Relaxed surfaces of RbHNa2P8Mg8Th6N6 (I4/mmm)

Miller indices refer to the conventional cell with roughly a = 4.1 Å, c = 73.6 Å. A slab's termination, or an adsorbate's site, needn't be the most stable one. Unless it was free, the lattice is the bulk crystal's, which may come from another functional.

A (102) slab (5 H, 40 Mg, 30 N, 10 Na, 40 P, 5 Rb and 30 Th atoms), relaxed in r2SCAN+rVV10 with the first 61 atoms held:
160
Lattice="4.1402 0 0 0 74.0673 0 0 0 26.0315" pbc="T T F"
N 2.07 17.823 11.187
Rb 2.07 36.339 11.187
N 2.07 54.856 11.187
H 2.07 73.373 11.187
Th 0 55.967 11.312
Na 2.07 1.661 11.452
P 0 20.77 11.519
P 2.07 39.745 11.57
Mg 0 4.221 11.74
Mg 2.07 22.276 11.688
Mg 0 41.254 11.74
Mg 2.07 59.309 11.688
P 2.07 5.73 11.91
P 0 60.815 11.858
Th 0 25.617 12.064
Th 2.07 44.608 12.118
N 0 8.685 12.243
N 2.07 26.729 12.189
N 0 45.719 12.243
N 2.07 63.762 12.189
Th 0 64.873 12.314
Th 2.07 9.796 12.368
P 0 29.683 12.522
P 2.07 48.666 12.574
Mg 0 13.138 12.743
Mg 2.07 31.193 12.692
Mg 0 50.172 12.743
Mg 2.07 68.227 12.692
P 2.07 14.643 12.913
P 0 69.736 12.861
Na 0 33.752 12.979
Th 2.07 53.514 13.119
N 0 17.591 13.244
H 0 36.108 13.244
N 0 54.625 13.244
Rb 0 73.142 13.244
Th 2.07 18.702 13.369
Na 0 38.464 13.509
P 0 2.48 13.628
P 2.07 57.572 13.576
Mg 0 22.044 13.745
Mg 0 59.078 13.745
Mg 2.07 3.989 13.797
Mg 2.07 41.023 13.797
P 2.07 23.55 13.915
P 0 42.533 13.967
Th 2.07 62.42 14.121
Th 0 7.343 14.175
N 0 26.497 14.246
N 0 63.531 14.246
N 2.07 8.453 14.3
N 2.07 45.487 14.3
Th 2.07 27.608 14.371
Th 0 46.599 14.425
P 0 11.401 14.631
P 2.07 66.486 14.579
Mg 0 30.962 14.749
Mg 0 67.995 14.749
Mg 2.07 12.907 14.801
Mg 2.07 49.94 14.801
P 2.07 32.471 14.918
Th 0 26.074 8.164
N 2.07 26.905 8.219
Th 2.07 45.096 8.221
N 0 9.112 8.347
N 0 45.92 8.28
N 2.07 64.193 8.299
P 0 29.914 8.446
Mg 2.07 31.205 8.436
Mg 2.07 69.05 8.442
P 2.07 48.923 8.489
Mg 0 50.21 8.492
Th 0 65.156 8.508
Th 2.07 10.071 8.556
Mg 0 13.96 8.568
P 0 70.276 8.692
Rb 0 73.709 8.839
P 2.07 15.197 8.872
Na 0 34.303 9.157
Th 2.07 53.912 9.232
N 0 54.802 9.244
N 0 18.298 9.3
H 0 36.551 9.296
P 0 3.027 9.478
Mg 2.07 4.235 9.543
Th 2.07 19.145 9.479
P 2.07 23.809 9.503
P 2.07 58.021 9.525
Mg 0 59.235 9.529
Mg 0 22.521 9.594
P 0 42.825 9.579
Na 0 38.73 9.706
Mg 2.07 41.54 9.656
N 0 26.918 10.167
Th 2.07 28.106 10.249
N 2.07 45.926 10.227
Th 2.07 62.703 10.198
N 0 63.823 10.222
Th 0 7.626 10.254
N 2.07 8.743 10.273
Th 0 47.113 10.319
P 2.07 66.956 10.284
P 0 11.842 10.367
Mg 0 31.339 10.532
Mg 0 68.548 10.535
Mg 2.07 13.409 10.619
P 2.07 32.879 10.587
Mg 2.07 50.317 10.596
P 0 51.835 10.676
Na 2.07 71.092 10.904
Th 0 16.684 11.033
P 0 51.452 14.993
Th 0 16.223 15.239
Rb 2.07 35.937 15.222
N 2.07 54.441 15.238
Na 2.07 70.619 15.175
N 2.07 17.361 15.256
Th 0 55.606 15.47
H 2.07 72.92 15.513
Na 2.07 1.284 15.7
P 0 20.34 15.704
P 2.07 39.308 15.783
Mg 2.07 59.035 15.789
P 0 60.507 15.821
Mg 0 3.927 15.89
P 2.07 5.432 15.863
Mg 2.07 21.902 15.884
Mg 0 40.865 15.947
N 0 8.539 16.236
Th 0 25.311 16.202
N 2.07 26.178 16.158
N 0 45.185 16.216
N 2.07 63.618 16.183
Th 0 64.45 16.216
Th 2.07 9.361 16.275
Th 2.07 44.314 16.273
P 0 29.159 16.509
P 2.07 48.159 16.58
Mg 2.07 30.355 16.789
Na 0 33.493 16.751
Mg 0 12.988 16.912
P 2.07 14.241 16.927
Mg 0 49.359 16.855
Th 2.07 53.093 16.945
Mg 2.07 68.021 16.915
P 0 69.247 16.98
H 0 35.676 17.111
N 0 53.959 17.144
N 0 17.45 17.214
Th 2.07 18.37 17.203
Na 0 37.948 17.313
P 2.07 57.184 17.482
P 0 2.209 17.749
Rb 0 72.812 17.743
Mg 0 58.475 17.756
Mg 2.07 3.49 17.945
Mg 0 21.995 18.012
P 2.07 23.222 17.992
P 0 42.254 18.02
Mg 2.07 41.017 18.051

A (1 1 12) slab (4 H, 32 Mg, 24 N, 8 Na, 32 P, 4 Rb and 24 Th atoms), relaxed in r2SCAN+rVV10 with the first 48 atoms held:
128
Lattice="5.8552 0 0 2.9276 40.7786 0 0 0 26.7787" pbc="T T F"
Mg 4.391 40.1 11.459
Mg 7.319 40.1 11.459
Th 5.855 2.986 11.587
P 5.855 17.289 11.926
P 5.855 10.668 12.009
N 1.464 13.975 11.966
N 4.391 13.975 11.966
H 2.928 24.385 12.068
Rb 5.855 24.385 12.068
P 5.855 38.102 12.128
P 5.855 31.48 12.211
N 4.391 34.794 12.171
N 7.319 34.794 12.171
Th 2.928 5.005 12.55
Mg 1.464 8.67 12.678
Mg 4.391 8.67 12.678
Th 2.928 12.336 12.805
Mg 4.391 29.479 12.878
Mg 7.319 29.479 12.878
Th 2.928 33.155 13.01
Na 2.928 26.524 13.089
P 2.928 20.031 13.234
P 5.855 6.672 13.346
P 5.855 0.058 13.433
N 1.464 3.365 13.389
N 4.391 3.365 13.389
P 5.855 27.478 13.545
Na 5.855 20.984 13.689
Th 5.855 14.354 13.768
Mg 1.464 18.03 13.901
Mg 4.391 18.03 13.901
Th 5.855 35.173 13.974
Mg 4.391 38.839 14.101
Mg 7.319 38.839 14.101
Th 2.928 1.725 14.229
N 1.464 12.714 14.608
N 4.391 12.714 14.608
P 2.928 16.028 14.568
P 2.928 9.407 14.651
Rb 2.928 23.124 14.71
H 5.855 23.124 14.71
N 4.391 33.533 14.813
N 7.319 33.533 14.813
P 2.928 36.841 14.77
P 2.928 30.219 14.853
Th 5.855 3.744 15.192
Mg 1.464 7.409 15.32
Mg 4.391 7.409 15.32
P 2.928 22.747 7.952
Na 5.855 23.649 8.289
P 5.855 2.788 8.464
Mg 1.471 0.655 8.562
Mg 4.384 0.655 8.562
Mg 1.575 20.821 8.595
Mg 4.28 20.821 8.595
Rb 2.928 26.023 8.73
Th 5.855 16.809 8.941
Th 5.855 37.661 9.127
Th 2.928 3.648 9.192
P 2.928 18.662 9.174
N 1.353 15.312 9.437
N 4.502 15.312 9.437
H 5.855 25.733 9.371
P 2.928 39.484 9.445
P 2.928 11.927 9.575
N 4.505 36.161 9.638
N 7.205 36.161 9.638
P 2.928 32.855 9.699
Mg 1.498 9.999 9.958
Mg 4.358 9.999 9.958
Th 5.855 13.545 10.192
Mg 4.29 30.944 10.277
Mg 7.42 30.944 10.277
Th 5.855 6.367 10.411
Th 5.855 34.393 10.389
P 5.855 21.282 10.509
Na 5.855 27.637 10.571
N 1.471 4.711 10.681
N 4.384 4.711 10.681
P 2.928 7.811 10.712
P 2.928 28.801 10.842
P 2.928 1.427 10.908
Na 2.928 22.5 10.917
Th 2.928 15.565 11.065
Mg 1.485 19.335 11.211
Mg 4.37 19.335 11.211
Th 2.928 36.38 11.266
Th 5.855 11.128 15.513
Mg 4.412 28.175 15.567
Mg 7.299 28.175 15.567
Th 5.855 31.948 15.715
P 2.928 5.398 15.813
P 5.855 18.699 15.937
Na 5.855 25.019 15.854
N 1.462 2.111 16.049
N 4.393 2.111 16.049
P 5.855 39.562 16.042
Na 2.928 19.875 16.211
P 2.928 26.222 16.266
Th 2.928 13.11 16.392
Mg 1.362 16.56 16.5
Mg 4.493 16.56 16.5
Th 2.928 33.957 16.589
Mg 4.491 37.442 16.698
Mg 7.22 37.442 16.698
N 1.58 11.335 17.138
N 4.275 11.335 17.138
P 5.855 14.645 17.075
Th 5.855 0.867 17.196
P 5.855 8.04 17.299
N 4.279 32.187 17.342
N 7.431 32.187 17.342
P 5.855 35.522 17.259
H 2.928 21.766 17.405
P 5.855 28.837 17.606
Th 2.928 3.028 17.685
Th 2.928 9.838 17.664
Th 2.928 30.693 17.842
Mg 1.468 6.046 18.13
Mg 4.387 6.046 18.13
Rb 5.855 21.493 18.053
Mg 4.503 26.684 18.18
Mg 7.207 26.684 18.18
P 5.855 3.91 18.346
N 2.323 0.765 18.535
N 3.532 0.765 18.535
Na 2.928 23.864 18.485
P 5.855 24.754 18.82

A (116) slab (4 H, 32 Mg, 24 N, 8 Na, 32 P, 4 Rb and 24 Th atoms), relaxed in r2SCAN+rVV10:
128
Lattice="5.8552 0 0 0 37.835 0 0 0 27.1365" pbc="T T F"
Mg 1.418 11.368 8.122
Mg 4.438 11.368 8.122
Rb 0 35.396 8.335
P 0 4.812 8.383
N 0.604 25.764 8.404
N 5.251 25.764 8.404
Th 2.928 17.556 8.502
P 0 19.126 8.556
P 0 32.028 8.591
Na 2.928 32.928 8.562
Mg 1.464 2.712 8.705
Mg 4.391 2.712 8.705
Th 2.928 5.729 9.038
H 2.928 35.272 9.044
P 2.928 22.698 9.238
N 1.586 16.156 9.367
N 4.27 16.156 9.367
P 2.928 9.733 9.581
Mg 1.356 30.251 9.597
Mg 4.499 30.251 9.597
Th 0 8.293 9.692
Th 0 23.723 9.723
Th 2.928 25.815 9.677
Na 2.928 37.446 9.692
P 0 0.855 9.792
Mg 1.469 20.597 9.879
Mg 4.386 20.597 9.879
P 0 12.659 9.958
N 1.485 6.828 10.417
N 4.37 6.828 10.417
Th 2.928 14.678 10.489
P 0 28.271 10.6
Th 0 16.86 10.817
P 2.928 3.693 10.968
N 1.461 24.939 11.115
N 4.394 24.939 11.115
Mg 1.477 11.118 11.247
Mg 4.378 11.118 11.247
P 2.928 18.843 11.186
P 2.928 31.097 11.379
Th 0 5.197 11.58
Na 0 32.384 11.558
Mg 1.447 1.747 11.733
Mg 4.408 1.747 11.733
P 0 21.717 11.911
Rb 2.928 34.471 11.934
N 1.473 15.435 12.144
N 4.382 15.435 12.144
Th 2.928 7.54 12.212
Th 2.928 23.447 12.316
H 0 34.503 12.297
P 0 9.284 12.445
Mg 1.453 29.307 12.439
Mg 4.402 29.307 12.439
Na 0 36.683 12.631
Th 0 25.795 12.778
P 2.928 37.808 12.808
Mg 1.443 19.862 12.915
Mg 4.412 19.862 12.915
P 2.928 12.207 13.017
N 1.469 6.049 13.209
N 4.386 6.049 13.209
Th 0 14.114 13.348
P 0 2.847 13.58
P 2.928 27.513 13.557
Th 2.928 16.246 13.788
N 1.459 24.31 13.928
N 4.396 24.31 13.928
P 0 18.153 14.119
Mg 1.484 10.497 14.222
Mg 4.371 10.497 14.222
P 0 30.387 14.328
Th 2.928 4.565 14.359
Na 2.928 31.511 14.506
Mg 1.474 1.053 14.698
Mg 4.381 1.053 14.698
P 2.928 21.075 14.691
Th 0 6.913 14.821
H 2.928 33.692 14.839
Th 0 22.82 14.925
N 1.455 14.924 14.993
N 4.401 14.924 14.993
P 2.928 8.642 15.226
Rb 0 33.724 15.202
Mg 1.48 28.613 15.404
Mg 4.375 28.613 15.404
Th 2.928 25.162 15.557
Na 2.928 35.81 15.578
P 0 37.098 15.757
Mg 1.45 19.242 15.89
Mg 4.405 19.242 15.89
N 1.467 5.421 16.021
N 4.389 5.421 16.021
P 0 11.517 15.951
P 0 26.667 16.169
Th 2.928 13.5 16.319
P 2.928 2.088 16.537
Th 0 15.682 16.648
N 1.443 23.532 16.72
N 4.412 23.532 16.72
P 2.928 17.7 17.179
Mg 1.458 9.763 17.257
Mg 4.397 9.763 17.257
P 2.928 29.504 17.344
Th 2.928 6.637 17.413
Th 2.928 22.066 17.445
Na 0 30.748 17.445
Mg 1.571 0.108 17.54
Mg 4.284 0.108 17.54
Th 0 4.544 17.459
P 0 20.626 17.555
N 1.342 14.203 17.77
N 4.513 14.203 17.77
P 0 7.661 17.899
Th 0 24.631 18.099
H 0 32.922 18.093
Mg 1.463 27.647 18.432
Mg 4.392 27.647 18.432
P 2.928 36.167 18.546
P 2.928 11.233 18.581
Th 0 12.804 18.635
Na 0 35.267 18.574
N 2.323 4.596 18.732
N 3.532 4.596 18.732
P 2.928 25.547 18.753
Rb 2.928 32.799 18.801
Mg 1.51 18.991 19.015
Mg 4.345 18.991 19.015

A (118) slab (4 H, 32 Mg, 24 N, 8 Na, 32 P, 4 Rb and 24 Th atoms), relaxed in r2SCAN+rVV10 with the first 48 atoms held:
128
Lattice="5.8552 0 0 2.9276 38.6197 0 0 0 27.2033" pbc="T T F"
Th 2.928 20.571 11.795
Th 2.928 1.715 11.94
Th 5.855 11.143 11.868
Mg 4.391 26.361 12.102
Mg 7.319 26.361 12.102
Mg 1.464 7.494 12.243
Mg 4.391 7.494 12.243
Mg 1.464 16.922 12.171
Mg 4.391 16.922 12.171
Rb 2.928 31.518 12.207
H 5.855 31.518 12.207
Mg 4.391 36.675 12.312
Mg 7.319 36.675 12.312
Th 2.928 13.274 12.546
Th 5.855 22.702 12.474
Th 5.855 3.846 12.618
Na 5.855 33.777 12.926
P 2.928 24.47 13.036
P 5.855 15.035 13.106
P 2.928 5.607 13.178
P 2.928 34.784 13.246
N 4.391 21.193 13.529
N 7.319 21.193 13.529
N 1.464 11.764 13.602
N 4.391 11.764 13.602
N 1.464 2.336 13.674
N 4.391 2.336 13.674
P 2.928 17.922 14.025
P 5.855 27.365 13.957
P 5.855 8.494 14.097
P 5.855 37.679 14.167
Na 2.928 28.371 14.278
Th 5.855 19.683 14.585
Th 5.855 0.827 14.73
Th 2.928 10.255 14.657
Mg 4.391 25.474 14.892
Mg 7.319 25.474 14.892
Mg 1.464 6.607 15.033
Mg 4.391 6.607 15.033
Mg 1.464 16.035 14.96
Mg 4.391 16.035 14.96
H 2.928 30.63 14.997
Rb 5.855 30.63 14.997
Mg 4.391 35.787 15.101
Mg 7.319 35.787 15.101
Th 5.855 12.386 15.336
Th 2.928 21.814 15.263
Th 2.928 2.958 15.408
N 7.303 22.945 8.297
N 4.434 4.098 8.442
N 4.337 13.513 8.367
P 5.856 29.322 8.414
P 2.886 19.819 8.599
Na 2.931 30.236 8.571
P 2.962 0.97 8.722
P 5.822 10.396 8.666
Rb 5.857 32.646 8.652
Th 6.092 21.393 9.043
Th 3.144 11.945 9.117
Th 5.63 2.53 9.187
Mg 4.51 27.494 9.306
Mg 7.209 27.496 9.302
H 2.929 32.479 9.345
Mg 4.493 8.525 9.441
Mg 1.567 17.947 9.38
Mg 4.276 18.006 9.395
Mg 1.343 8.573 9.47
Mg 7.215 37.72 9.506
Mg 4.507 37.77 9.525
Th 2.761 23.625 9.797
Th 3.095 4.75 9.938
Th 5.677 14.171 9.858
P 5.86 25.456 10.198
P 2.943 15.98 10.296
Na 2.935 34.499 10.284
P 5.862 6.555 10.365
P 5.844 35.726 10.362
N 1.481 12.714 10.725
N 4.415 22.146 10.658
N 1.444 3.285 10.794
N 4.394 12.637 10.924
N 7.328 22.077 10.856
N 4.385 3.212 10.994
P 2.931 28.212 11.139
P 5.864 18.791 11.202
P 2.932 9.361 11.268
P 8.776 38.549 11.329
Na 5.856 29.459 11.365
Na 2.928 32.689 15.839
P 2.919 14.166 15.934
P 5.848 23.6 15.876
P 5.859 4.739 16.003
P 5.859 33.937 16.065
N 4.388 20.32 16.21
N 1.471 1.454 16.348
N 1.456 10.887 16.278
N 7.302 20.243 16.409
N 4.413 1.383 16.545
N 4.369 10.816 16.478
P 5.84 16.972 16.839
P 2.917 26.424 16.841
P 2.934 7.549 16.907
Na 5.863 27.651 16.919
P 2.932 36.693 17.005
Th 6.018 9.351 17.336
Th 3.106 18.783 17.273
Th 5.685 38.526 17.408
Mg 4.506 14.95 17.738
Mg 4.286 24.429 17.698
Mg 7.433 24.382 17.678
Mg 4.269 5.526 17.802
Mg 1.562 5.579 17.832
Mg 1.359 15.006 17.754
H 5.857 29.67 17.859
Mg 4.282 34.653 17.901
Mg 7.438 34.655 17.897
Th 5.64 21.007 18.014
Th 2.696 11.573 18.09
Th 0.232 2.138 18.16
P 5.894 13.133 18.537
P 2.959 22.56 18.48
P 2.889 3.708 18.605
Rb 2.93 29.503 18.554
Na 5.86 31.912 18.632
N 1.5 10.004 18.832
N 4.446 19.44 18.765
P 2.93 32.827 18.79
N 1.443 0.586 18.907
